PbHfMoO6 (F-43m)

PbHfMoO6 was modelled from BaHfMoO6 (F-43m; itself a randomly generated crystal) by replacing Ba by Pb.

Method
PBE: plane-wave DFT (VASP), gave the structure
PBE0@PBE: hybrid DFT (GPAW), at the PBE geometry
PET-MAD-S 1.6: machine-learned potential, relaxed for itself
r2SCAN: meta-GGA DFT (GPAW), at the PBE geometry

A machine-learned potential finds that this structure, once disturbed, distorts and gains at least 7 meV per atom. Spin-orbit coupling is left out of the properties listed below, though the crystal holds Pb.

Structure
The crystal is cubic (F-43m). Its primitive cell in POSCAR format:
PbHfMoO6
1.0
0 4.0034 4.0034
4.0034 0 4.0034
4.0034 4.0034 0
O Mo Pb Hf
6 1 1 1
Direct
0.7595 0.2405 0.2405
0.7595 0.2405 0.7595
0.2405 0.2405 0.7595
0.2405 0.7595 0.2405
0.7595 0.7595 0.2405
0.2405 0.7595 0.7595
0 0 0
0.75 0.75 0.75
0.5 0.5 0.5

Stability
At 0 K, PBE finds it unstable, with imaginary vibration at the zone centre (down to 80i cm⁻¹).

Properties
Property | Method and value
Band gap (eV) | PBE gives 1.35, PBE0@PBE gives 3.74, r2SCAN gives 1.63
Formation energy (eV/atom) | PBE gives −2.274
Volume per atom (Å³) | PBE gives 14.26, PET-MAD-S 1.6 gives 13.99
Mean electronic permittivity | PBE gives 7.14
Highest TO phonon at Γ (cm⁻¹) | PBE gives 884, PET-MAD-S 1.6 gives 913

In PBE the gap is direct; the valence edge is mainly O p; the conduction edge is mainly Mo d.

Computing times, on virtual CPUs of a shared server
Method | k-points | One run
PBE (VASP) | 5×5×5 | not given
r2SCAN (GPAW) | 5×5×5 | 7 min on 2 CPUs
PBE0@PBE (GPAW) | 3×3×3 | 2.3 min on 2 CPUs
PET-MAD-S 1.6 | n/a | under 1 s on 1 CPU
One run is the wall time to compute the 9-atom cell from scratch, at fixed geometry with those k-points, plus any analysis of its bands, orbitals and charges, which differs between methods.